Relaxed surfaces of Ca4SiO6 (R-3c)

Miller indices refer to the conventional cell with roughly a = 9.1 Å, c = 10.9 Å. A slab's termination, or an adsorbate's site, needn't be the most stable one. Unless it was free, the lattice is the bulk crystal's, which may come from another functional.

A (01-11) slab (40 Ca, 60 O and 10 Si atoms), relaxed in r2SCAN with the first 38 atoms held:
110
Lattice="9.0559 0 0 -4.5279 13.5328 0 0 0 25.6723" pbc="T T F"
Ca -1.647 11.114 10.899
O 3.041 2.224 10.953
Si 4.528 12.001 11.238
O 1.487 8.244 11.524
Ca 1.647 12.888 11.577
O 5.449 1.656 11.752
Ca 1.235 3.728 11.771
Ca 4.528 3.728 11.771
O 5.449 5.8 11.789
O 5.095 10.333 11.758
O 0.567 10.656 11.783
Ca 6.174 8.101 11.965
O -3.041 12.744 12.018
Si 0 8.988 12.304
O 3.041 5.231 12.589
Ca 2.881 9.875 12.642
Ca 0 0.715 12.836
Ca 3.293 0.715 12.836
O -0.567 7.32 12.824
O 3.961 7.643 12.849
O 3.607 12.176 12.818
O -0.921 2.787 12.855
Ca -1.647 5.088 13.03
O -1.487 9.731 13.083
Si 4.528 5.975 13.369
O 1.487 2.218 13.654
Ca 1.647 6.862 13.708
O 5.095 4.307 13.889
O 0.567 4.63 13.914
O 0.921 9.163 13.883
Ca -3.293 11.235 13.901
Ca 0 11.235 13.901
O 0.921 13.307 13.92
Ca 6.174 2.075 14.095
O 6.015 6.718 14.148
Si 0 2.962 14.434
O -1.487 12.738 14.72
Ca 2.881 3.849 14.773
O 5.304 8.761 7.374
Ca 5.575 2.319 7.701
O 0.828 4.441 7.671
O 4.339 6.076 7.858
Ca 1.847 6.469 7.854
O 2.157 11.583 7.872
O 7.456 3.265 8.018
Si 4.645 7.625 8.305
Ca 0.137 12.554 8.259
O 3.622 1.363 8.54
O 0.246 7.737 8.462
Ca -1.652 8.828 8.473
Ca 4.035 10.384 8.53
Si -0.229 3.814 8.704
O -0.788 10.788 8.827
Ca 3.285 13.132 8.803
Ca 2.648 3.549 8.915
O 3.208 8.237 8.866
O 5.989 0.824 9.321
Ca 6.029 5.269 9.362
O 0.541 2.581 9.513
O 5.034 3.234 9.627
O 5.683 7.491 9.593
Ca 1.141 9.704 9.561
O -3.725 12.033 9.612
Ca 1.732 0.543 9.918
O -0.893 4.664 10.029
O 1.949 5.361 10.001
Si 4.484 1.428 10.151
Ca 0.082 6.758 10.439
O 3.064 11.364 10.483
Ca 7.376 2.294 10.6
O -0.547 13.37 10.606
O 8.42 0.269 10.822
O -0.953 8.813 10.816
Ca 3.29 6.886 10.865
Ca -1.289 8.097 14.765
O 8.487 1.119 14.872
O 3.588 6.097 14.88
O 3.973 1.6 14.994
O 3.686 10.432 15.094
Ca 2.777 12.71 15.072
O 7.593 3.586 15.174
Ca 4.469 8.026 15.269
Si 4.543 0.018 15.587
Ca 1.81 0.905 15.766
O -3.046 9.856 16.035
O 0.648 11.792 16.021
O 0.807 2.948 16.054
Ca 5.719 5.127 16.137
O 1.46 7.529 16.109
O 6.008 0.732 16.255
Ca 1.643 9.788 16.346
Si 4.613 10.652 16.448
O -1.134 6.745 16.621
O 4.925 12.236 16.731
Ca 7.779 1.874 16.849
O 3.761 4.108 16.895
O 3.589 0.156 17.073
Ca -0.419 4.609 17.122
O 4.959 7.13 17.239
Si 0.263 7.389 17.236
Ca -1.359 11.467 17.218
Ca 2.995 6.088 17.32
Ca 4.7 2.297 17.466
O -0.182 8.949 17.548
O 3.69 10.103 17.663
O 6.739 3.489 17.791
Ca -2.542 8.449 18.009
O 0.819 6.305 18.293
O -2.605 10.576 18.88
Ca 4.691 11.496 19.063

A (10-10) slab (32 Ca, 48 O and 8 Si atoms), relaxed in r2SCAN with the first 36 atoms held:
88
Lattice="9.0559 0 0 0 11.0286 0 0 0 25.6432" pbc="T T F"
O 7.568 2.619 11.31
Ca 6.174 4.595 11.277
O 1.487 8.133 11.31
Ca 2.881 10.11 11.277
Ca 0 0.919 11.515
Ca 5.763 0.919 11.515
Si 0 3.676 11.515
Ca 0 6.433 11.515
Ca 3.293 6.433 11.515
Si 0 9.191 11.515
O 1.487 4.734 11.719
O 7.568 10.248 11.719
Ca 2.881 2.757 11.752
Ca 6.174 8.271 11.752
O 5.095 2.896 12.738
O 8.135 4.734 12.7
O 3.961 8.41 12.738
O 0.921 10.248 12.7
O 3.607 0.78 12.943
O 0.567 2.619 12.905
O 5.449 6.295 12.943
O 8.489 8.133 12.905
O 6.015 0.78 13.924
Ca 7.409 2.757 13.891
O 3.041 6.295 13.924
Ca 1.647 8.271 13.891
Si 4.528 1.838 14.129
Ca 1.235 4.595 14.129
Ca 4.528 4.595 14.129
Si 4.528 7.352 14.129
Ca 4.528 10.11 14.129
Ca 7.821 10.11 14.129
O 3.041 2.896 14.333
O 6.015 8.41 14.333
Ca 1.647 0.919 14.366
Ca 7.409 6.433 14.366
O 3.379 2.899 8.047
O 5.544 4.696 8.047
O 5.677 8.414 8.047
O 3.511 10.21 8.047
O 7.155 0.91 8.222
O 1.901 6.424 8.222
Ca 4.907 0.991 8.363
Ca 4.149 6.505 8.363
Ca 1.9 1.039 8.851
Si 4.511 3.734 8.883
Ca 7.156 6.554 8.851
Si 4.544 9.248 8.883
Ca 7.566 2.857 9.005
Ca 1.489 8.371 9.005
Ca 1.6 4.509 9.106
Ca 7.456 10.023 9.106
O 5.468 2.733 9.728
O 3.588 8.247 9.728
O 3.702 4.643 9.999
O 8.412 4.803 10.044
O 5.353 10.158 9.999
O 0.644 10.317 10.044
O 0.81 2.656 10.222
O 8.245 8.17 10.222
O 3.331 1.048 10.32
O 5.724 6.562 10.32
O 7.859 4.467 15.324
O 1.197 9.981 15.324
O 5.338 2.858 15.422
O 3.717 8.372 15.422
O 3.884 0.711 15.6
O 8.23 0.871 15.645
O 5.172 6.226 15.6
O 0.825 6.385 15.645
O 0.94 2.781 15.915
O 8.116 8.296 15.915
Ca 6.128 1.005 16.537
Ca 2.928 6.52 16.537
Ca 3.039 2.657 16.639
Ca 6.017 8.172 16.639
Si 9.039 1.781 16.76
Ca 6.427 4.475 16.793
Si 0.017 7.295 16.76
Ca 2.628 9.989 16.793
Ca 0.379 4.523 17.28
Ca 8.677 10.037 17.28
O 2.627 4.604 17.421
O 6.429 10.119 17.421
O 1.017 0.818 17.596
O 7.907 2.615 17.596
O 8.039 6.333 17.596
O 1.149 8.129 17.596

A (01-11) slab (40 Ca, 60 O and 10 Si atoms), relaxed in r2SCAN with the first 44 atoms held:
110
Lattice="9.0559 0 0 -4.5279 13.5328 0 0 0 26.478" pbc="T T F"
O 1.487 2.218 11.277
Ca 1.647 6.862 11.33
O 5.095 4.307 11.511
O 0.567 4.63 11.536
O 0.921 9.163 11.505
Ca -3.293 11.235 11.524
Ca 0 11.235 11.524
O 0.921 13.307 11.542
Ca 6.174 2.075 11.718
O 6.015 6.718 11.771
Si 0 2.962 12.057
O -1.487 12.738 12.342
Ca 2.881 3.849 12.395
O 8.489 1.294 12.577
O 3.961 1.617 12.602
O 3.607 6.15 12.571
Ca -1.235 8.222 12.589
Ca 4.528 8.222 12.589
O 3.607 10.294 12.608
O 7.568 3.705 12.836
Ca 2.881 12.595 12.783
Si 0 13.482 13.122
O -3.041 9.725 13.407
Ca 1.647 0.836 13.461
O 0.921 3.137 13.636
O 0.567 11.814 13.642
Ca 0 5.209 13.654
Ca 5.763 5.209 13.654
O 0.921 7.281 13.673
O -3.961 12.136 13.667
Ca 1.647 9.582 13.848
O 6.015 0.692 13.901
Si 4.528 10.469 14.187
O -1.487 6.712 14.473
Ca -1.647 11.356 14.526
O 3.607 0.124 14.701
Ca 4.528 2.196 14.72
Ca 7.821 2.196 14.72
O 3.607 4.268 14.738
O 3.961 8.801 14.707
O -0.567 9.123 14.732
Ca 2.881 6.569 14.913
O 3.041 11.212 14.967
Si 0 7.456 15.252
O 1.808 5.592 7.694
Ca -0.072 6.538 7.829
O 3.87 13.436 8.297
Ca 7.598 2.491 8.35
O -0.984 4.588 8.41
O -1.021 8.703 8.442
Ca 3.2 6.889 8.547
O 4.831 10.648 8.469
Ca -1.539 10.871 8.56
O 2.786 2.444 8.865
Ca 4.481 3.695 8.984
Si 4.64 12.154 8.976
O 1.375 8.233 9.187
O 5.721 1.792 9.324
Ca 1.339 4.025 9.287
O 0.506 11.283 9.304
Ca 1.7 13.106 9.349
O 5.339 5.904 9.436
O -2.917 12.641 9.55
Ca 6.175 7.963 9.711
Si -0.085 8.687 9.902
Ca 2.741 9.864 10.153
O 3.081 5.339 10.277
Ca 0.155 0.805 10.43
Ca 3.291 0.964 10.359
O 3.985 8.044 10.433
O 3.734 12.1 10.425
O -0.887 2.74 10.505
O -0.609 7.205 10.5
Ca -1.622 5.041 10.57
O -1.526 9.721 10.668
Si 4.565 5.845 11.025
O 6.189 3.53 15.543
O 0.578 5.657 15.73
Ca 6.146 8.335 15.665
Ca 1.302 12.634 15.683
O 0.888 1.328 15.752
O 5.463 10.684 15.758
Ca 4.511 12.619 15.847
O 5.112 6.065 15.858
Ca 1.685 3.653 16.011
O 1.435 8.152 16.006
Si 4.432 4.515 16.473
Ca 7.271 5.331 16.563
O 7.557 0.781 16.662
O 3.87 2.746 16.807
O -0.861 7.443 16.837
O -0.988 11.761 16.774
Ca 2.922 0.595 16.97
Ca 3.221 9.464 16.987
O 3.035 5.248 17.105
Si -0.017 1.338 17.196
Ca -0.033 9.428 17.257
O -0.176 2.888 17.582
O 1.434 11.199 17.551
Ca 5.944 2.315 17.736
Ca 1.328 6.532 17.769
O 5.474 8.851 17.804
O 0.781 0.118 17.943
O 5.485 4.559 17.86
O 4.836 0.054 18.093
Ca -2.808 10.867 18.134
Si 0.081 11.971 18.106
Ca 4.571 6.844 18.322
O 2.711 7.925 18.491
O -0.74 11.065 19.151

A (12-32) slab (32 Ca, 48 O and 8 Si atoms), relaxed in r2SCAN with the first 35 atoms held:
88
Lattice="9.0219 0 0 -0.034 11.0841 0 0 0 26.0412" pbc="T T F"
O 4.533 1.456 10.979
O 5.423 10.112 11.101
Ca 6.724 0.907 11.184
Ca 6.707 6.449 11.184
O 7.973 8.329 11.267
O 8.898 5.901 11.39
Ca 0.543 10.144 11.422
O 4.516 6.072 11.632
O 1.481 7.919 11.67
Ca 2.196 5.441 11.896
O 0.929 3.301 11.997
Ca 5.071 3.593 12.134
O 7.422 2.785 12.248
Si 8.971 1.829 12.49
Si 8.954 7.371 12.49
O 1.498 0.873 12.732
Ca 3.849 0.065 12.846
O 7.99 0.356 12.983
Ca 6.69 9.301 13.083
O 7.405 6.822 13.309
O 4.37 8.67 13.347
Ca 8.343 4.598 13.558
O -0.012 8.841 13.589
O 0.912 6.413 13.712
Ca 2.196 2.75 13.795
Ca 2.179 8.292 13.795
O 3.462 4.629 13.878
O 4.387 2.202 14.001
Ca 5.054 6.444 14.033
O 0.005 2.373 14.243
O 5.992 4.22 14.281
Ca 6.707 1.741 14.507
O 5.406 10.686 14.608
Ca 0.526 10.978 14.745
O 2.877 10.17 14.858
O 1.995 7.966 7.606
Ca 4.035 7.463 7.93
O 4.393 4.965 8.129
Ca 6.733 5.497 8.055
Ca 1.854 4.728 8.16
Ca 2.138 10.024 8.163
O 8.826 5.483 8.541
Ca 8.673 1.026 8.594
O 0.978 2.823 8.69
O 3.484 0.8 8.785
O 6.545 1.006 8.915
Ca 4.905 2.493 8.888
O 4.348 9.54 8.933
O 6.1 7.274 9.021
O 0.049 9.933 9.027
Ca 6.767 9.362 9.334
Ca 0.594 7.447 9.392
O 3.046 6.387 9.682
Si 4.294 5.237 9.88
Si 4.184 10.911 9.98
O 5.934 4.542 10.055
Ca 8.542 3.856 10.273
O 3.399 3.938 10.389
Ca 2.165 1.944 10.458
O 8.935 1.291 10.799
O 2.814 10.415 10.818
Ca 3.763 8.256 11.021
Si 4.491 3.655 15.126
Si 4.457 9.275 15.111
Ca 8.253 7.546 15.387
O 5.998 8.336 15.409
O 3.463 7.701 15.593
Ca 2.291 5.562 15.66
O 8.896 4.909 15.848
O 2.788 3.159 15.921
Ca 3.722 0.965 16.219
O 4.614 5.126 16.209
O 5.341 2.574 16.257
O 8.149 0.904 16.411
O -0.002 9.558 16.478
Ca 0.658 2.766 16.724
Ca 6.617 4.168 16.922
O 4.378 9.707 16.888
Ca 6.533 10.239 16.888
Ca 5.174 7.112 17.092
Ca 2.149 8.971 17.068
O 1.53 0.432 17.328
O 7.348 6.392 17.332
O 1.027 6.744 17.287
Si 8.841 5.646 17.371
Si 8.976 10.969 17.435
O 8.777 4.308 18.261
O 8.035 10.636 18.648

A (11-20) slab (24 Ca, 36 O and 6 Si atoms), relaxed in r2SCAN with the first 25 atoms held:
66
Lattice="6.3914 0 0 -0.0481 9.0217 0 0 0 28.6038" pbc="T T F"
Ca 4.758 6.766 11.724
O 2.834 1.547 12.038
O 0.338 2.964 12.038
O 4.941 0.066 12.392
O 4.622 4.445 12.392
Si 3.196 0 12.959
Ca 4.782 2.255 12.959
Si -0.024 4.511 12.959
Ca 1.562 6.766 12.959
O 1.722 4.576 13.525
O 1.402 8.956 13.525
O 6.006 6.058 13.879
O 3.509 7.474 13.879
Ca 1.586 2.255 14.193
O 3.637 0.983 14.446
O 5.926 3.528 14.446
Ca 3.895 5.126 14.605
Ca 5.62 8.407 14.605
Ca 0.699 5.126 15.84
Ca 2.425 8.407 15.84
O 0.441 0.983 15.999
O 2.731 3.528 15.999
Ca 4.782 2.255 16.252
O 2.81 6.058 16.566
O 0.314 7.474 16.566
O 3.313 4.44 7.09
Ca 4.304 6.412 7.293
O 4.793 8.624 7.867
O -0.033 6.541 7.972
Ca 1.105 1.939 8.13
O 1.269 8.787 8.363
Si 6.185 8.083 8.497
Si 2.912 4.16 8.602
O 1.315 4.202 8.98
O 3.315 2.713 9.253
O 3.601 5.366 9.547
O 6.047 1.781 9.65
Ca 1.518 6.524 9.747
Ca 4.117 0.624 9.881
Ca 5.671 3.896 10.072
O 5.965 7.923 10.136
Ca 0.695 0.631 11.304
Ca 2.376 3.701 11.373
O 2.698 8.016 11.415
O 0.449 5.447 11.48
O 4.953 4.65 16.841
O 4.608 8.978 16.957
Si 3.207 4.478 17.425
Si 0.005 0.021 17.488
Ca 4.74 6.805 17.487
Ca 1.658 2.206 17.605
O 1.731 0 18.034
O 1.479 4.421 18.049
O 3.667 2.973 18.238
O 6.066 1.535 18.452
Ca 1.588 6.726 18.767
Ca 5.657 3.87 18.941
O 3.698 5.389 19.005
O 5.888 8.051 19.062
Ca 3.907 0.735 19.173
Ca 1.16 0.256 20.329
Ca 2.17 4.099 20.274
O 2.933 7.927 20.328
O 2.287 2 20.425
O 0.197 5.315 20.4
Ca 4.791 6.699 20.521

A (01-12) slab (48 Ca, 72 O and 12 Si atoms), relaxed in r2SCAN with the first 52 atoms held:
132
Lattice="6.3914 0 0 0 18.1117 0 0 0 29.1171" pbc="T T F"
O 0.29 5.449 12.021
O 3.485 8.135 12.021
O 0.29 14.505 12.021
O 3.485 17.191 12.021
O 2.683 1.487 12.585
O 5.878 3.041 12.585
O 2.683 10.543 12.585
O 5.878 12.096 12.585
Ca 2.401 6.174 12.953
Ca 5.596 7.409 12.953
Ca 2.401 15.23 12.953
Ca 5.596 16.465 12.953
O 4.574 5.095 13.503
O 1.378 8.489 13.503
O 4.574 14.15 13.503
O 1.378 17.545 13.503
Si 3.124 0 13.568
O 4.869 0.567 13.634
O 1.674 3.961 13.634
Si 6.319 4.528 13.568
Si 3.124 9.056 13.568
O 4.869 9.622 13.634
O 1.674 13.017 13.634
Si 6.319 13.584 13.568
Ca 0.651 1.647 14.183
Ca 3.847 2.881 14.183
Ca 0.651 10.702 14.183
Ca 3.847 11.937 14.183
O 0.369 6.015 14.551
O 3.565 7.568 14.551
O 0.369 15.071 14.551
O 3.565 16.624 14.551
O 2.762 0.921 15.115
O 5.958 3.607 15.115
O 2.762 9.977 15.115
O 5.958 12.663 15.115
Ca 4.709 0 15.824
Ca 1.514 4.528 15.824
Ca 4.709 5.763 15.824
Ca 1.514 7.821 15.824
Ca 4.709 9.056 15.824
Ca 1.514 13.584 15.824
Ca 4.709 14.819 15.824
Ca 1.514 16.877 15.824
O 0.266 0.921 16.532
O 3.461 3.607 16.532
O 0.266 9.977 16.532
O 3.461 12.663 16.532
O 2.659 6.015 17.096
O 5.854 7.568 17.096
O 2.659 15.071 17.096
O 5.854 16.624 17.096
O 0.838 1.592 7.374
O 4.039 2.929 7.385
Ca 3.096 0.96 7.581
Ca 6.295 3.568 7.588
O 0.217 9.79 7.824
O 3.416 12.85 7.837
O 5.832 7.154 8.213
O 2.638 15.487 8.215
Ca 4.876 11.186 8.397
Ca 1.68 11.446 8.386
O 5.172 0.18 8.453
O 1.98 4.342 8.453
Si 0.294 0.787 8.684
Si 3.495 3.741 8.691
Si 0.267 8.434 8.702
Si 3.465 14.21 8.709
O 4.783 4.769 9.007
O 1.582 17.87 9.004
O 1.814 7.927 9.056
O 5.012 14.721 9.056
Ca 3.921 7.046 9.468
Ca 0.726 15.602 9.46
Ca 0.925 5.895 9.719
Ca 4.123 16.747 9.724
O 3.192 10.674 9.801
O 0.006 11.981 9.789
O 0.26 1.823 9.992
O 3.458 2.707 10.002
O 6.032 8.714 10.259
O 2.846 13.942 10.273
O 2.823 5.532 10.851
O 6.023 17.111 10.861
Ca 1.82 9.17 11.03
Ca 5.028 13.46 11.015
Ca 1.479 0.108 11.254
Ca 4.675 4.434 11.265
Ca 4.809 1.242 11.359
Ca 1.611 3.304 11.363
Ca 4.774 10.257 11.431
Ca 1.59 12.37 11.421
Ca 2.36 1.7 17.459
Ca 5.563 2.986 17.527
Ca 2.367 10.597 17.525
Ca 5.556 11.884 17.456
O 4.485 0.531 17.982
O 1.366 3.858 17.967
O 4.562 9.726 17.967
O 1.289 13.054 17.982
Si 6.252 0.005 18.107
Si 3.121 4.615 18.09
Si 6.317 8.97 18.09
Si 3.056 13.578 18.106
O 4.814 5.128 18.181
O 1.618 8.456 18.182
O 4.763 14.188 18.295
O 1.568 17.507 18.294
Ca 0.574 15.267 18.573
Ca 3.77 16.428 18.574
Ca 0.502 6.015 18.813
Ca 3.698 7.57 18.813
O 3.616 3.121 19.103
O 0.42 10.463 19.103
O 0.23 1.391 19.156
O 3.425 12.193 19.157
O 2.653 5.489 19.552
O 5.849 8.095 19.552
O 2.527 14.61 19.668
O 5.723 17.087 19.667
Ca 4.471 1.328 20.13
Ca 1.274 12.256 20.129
Ca 1.522 3.19 20.22
Ca 4.717 10.394 20.22
Ca 4.436 4.797 20.614
Ca 1.241 8.789 20.613
Ca 4.434 13.743 20.556
Ca 1.24 17.952 20.556
O 0.073 4.655 20.767
O 3.269 8.928 20.767
O 2.6 1.294 21.186
O 5.795 12.29 21.187
